Relaxed crystal structures

LiHo2Pt3 (C2/m), relaxed in r2SCAN:
{"group": "C2/m", "cell": {"a": 9.39, "b": 4.316, "c": 5.576, "beta": 96}, "sites": [["Li", "2a", 0, 0, 0], ["Ho", "4i", 0.3086, 0, 0.2751], ["Pt", "2c", 0, 0, 0.5], ["Pt", "4i", 0.3908, 0, 0.7891]]}

HoPtAl2 (Cmcm), relaxed in r2SCAN:
{"group": "Cmcm", "cell": {"a": 4.23, "b": 10.226, "c": 6.921}, "sites": [["Ho", "4c", 0, 0.4302, 0.25], ["Pt", "4c", 0, 0.7113, 0.25], ["Al", "8f", 0, 0.1467, 0.0535]]}

HoPtAl (Pnma), relaxed in r2SCAN:
{"group": "Pnma", "cell": {"a": 6.839, "b": 4.389, "c": 7.702}, "sites": [["Ho", "4c", 0.0296, 0.25, 0.6808], ["Al", "4c", 0.1438, 0.25, 0.0633], ["Pt", "4c", 0.2715, 0.25, 0.3825]]}

Ho2PtAl3 (P63/mmc), relaxed in r2SCAN:
{"group": "P6_3/mmc", "cell": {"a": 5.496, "c": 8.693}, "sites": [["Ho", "4f", "1/3", "2/3", 0.0636], ["Pt", "2a", 0, 0, 0], ["Al", "6h", 0.8332, 0.6664, 0.25]]}

Ho3Pt2Al7 (R-3m), relaxed in r2SCAN:
{"group": "R-3m", "cell": {"a": 5.459, "c": 25.866}, "sites": [["Ho", "3a", 0, 0, 0], ["Ho", "6c", 0, 0, 0.145], ["Al", "3b", 0, 0, 0.5], ["Pt", "6c", 0, 0, 0.3359], ["Al", "18h", 0.5034, 0.4966, 0.0794]]}

Ho2Pt3Al9 (Cmcm), relaxed in r2SCAN:
{"group": "Cmcm", "cell": {"a": 13.115, "b": 7.628, "c": 9.333}, "sites": [["Ho", "8g", 0.3395, 0.3318, 0.25], ["Pt", "4a", 0, 0, 0], ["Pt", "8e", 0.3276, 0, 0], ["Al", "4c", 0, 0.1314, 0.25], ["Al", "8g", 0.1041, 0.443, 0.25], ["Al", "8f", 0, 0.3331, 0.5551], ["Al", "16h", 0.1674, 0.1676, 0.0767]]}

HoPtAl (P-62m), relaxed in r2SCAN:
{"group": "P-62m", "cell": {"a": 6.994, "c": 4.1}, "sites": [["Ho", "3g", 0.5849, 0, 0.5], ["Al", "3f", 0.2369, 0, 0], ["Pt", "2c", "1/3", "2/3", 0], ["Pt", "1b", 0, 0, 0.5]]}

Ho2PtAl3 (R-3m), relaxed in r2SCAN:
{"group": "R-3m", "cell": {"a": 5.477, "c": 13.131}, "sites": [["Ho", "6c", 0, 0, 0.3749], ["Pt", "3a", 0, 0, 0], ["Al", "9d", 0.5, 0, 0.5]]}

HoMgPt (P-62m), relaxed in r2SCAN:
{"group": "P-62m", "cell": {"a": 7.304, "c": 4.056}, "sites": [["Ho", "3g", 0.5904, 0, 0.5], ["Mg", "3f", 0.2453, 0, 0], ["Pt", "2c", "1/3", "2/3", 0], ["Pt", "1b", 0, 0, 0.5]]}

Ho4Pt9Al24 (P-1), relaxed in r2SCAN:
{"group": "P-1", "cell": {"a": 7.479, "b": 7.481, "c": 13.079, "alpha": 79.07, "beta": 84.54, "gamma": 60.12}, "sites": [["Pt", "1a", 0, 0, 0], ["Pt", "2i", 0.3283, 0.3283, -0.0001], ["Al", "2i", -0.0004, 0.6481, 0.0552], ["Al", "2i", 0.3337, 0.982, 0.0551], ["Al", "2i", 0.6674, 0.3174, 0.046], ["Ho", "2i", -0.0013, 0.2676, 0.1921], ["Ho", "2i", 0.6681, 0.9377, 0.1922], ["Al", "2i", 0.336, 0.3981, 0.1832], ["Al", "2i", 0.5416, 0.603, 0.1836], ["Al", "2i", 0.1308, 0.8078, 0.1845], ["Al", "2i", 0.0067, 0.5562, 0.329], ["Al", "2i", 0.3345, 0.8826, 0.3292], ["Al", "2i", 0.6597, 0.2304, 0.3306], ["Pt", "2i", -0.0084, 0.888, 0.3611], ["Pt", "2i", 0.3332, 0.2045, 0.3611], ["Pt", "2i", 0.675, 0.5459, 0.3623], ["Al", "2i", 0.0006, 0.1859, 0.441], ["Al", "2i", 0.3324, 0.5208, 0.4389], ["Al", "2i", 0.6666, 0.8532, 0.441]]}

HoPtBe (Pnma), relaxed in r2SCAN:
{"group": "Pnma", "cell": {"a": 6.762, "b": 3.99, "c": 7.548}, "sites": [["Ho", "4c", -0.0142, 0.25, 0.6926], ["Be", "4c", 0.1868, 0.25, 0.09], ["Pt", "4c", 0.3246, 0.25, 0.4327]]}

Ho3Pt2Al4 (P-6), relaxed in r2SCAN:
{"group": "P-6", "cell": {"a": 7.045, "c": 4.14}, "sites": [["Ho", "3k", 0.5913, 0.0085, 0.5], ["Al", "3j", 0.2394, 0.0069, 0], ["Al", "1c", "1/3", "2/3", 0], ["Pt", "1e", "2/3", "1/3", 0], ["Pt", "1b", 0, 0, 0.5]]}

Ho3Pt2Al4 (P-6), relaxed in PBEsol:
{"group": "P-6", "cell": {"a": 7.02, "c": 4.096}, "sites": [["Ho", "3k", 0.5918, 0.0096, 0.5], ["Al", "3j", 0.2412, 0.0069, 0], ["Al", "1c", "1/3", "2/3", 0], ["Pt", "1e", "2/3", "1/3", 0], ["Pt", "1b", 0, 0, 0.5]]}

Ho3Pt2Al4 (P-62m), relaxed in PBEsol:
{"group": "P-62m", "cell": {"a": 7.194, "c": 3.92}, "sites": [["Ho", "3g", 0.5851, 0, 0.5], ["Al", "3f", 0.2554, 0, 0], ["Pt", "2c", "1/3", "2/3", 0], ["Al", "1b", 0, 0, 0.5]]}

HoZrPt (P-62m), relaxed in r2SCAN:
{"group": "P-62m", "cell": {"a": 7.069, "c": 4.688}, "sites": [["Ho", "3g", 0.5873, 0, 0.5], ["Zr", "3f", 0.2567, 0, 0], ["Pt", "2c", "1/3", "2/3", 0], ["Pt", "1b", 0, 0, 0.5]]}
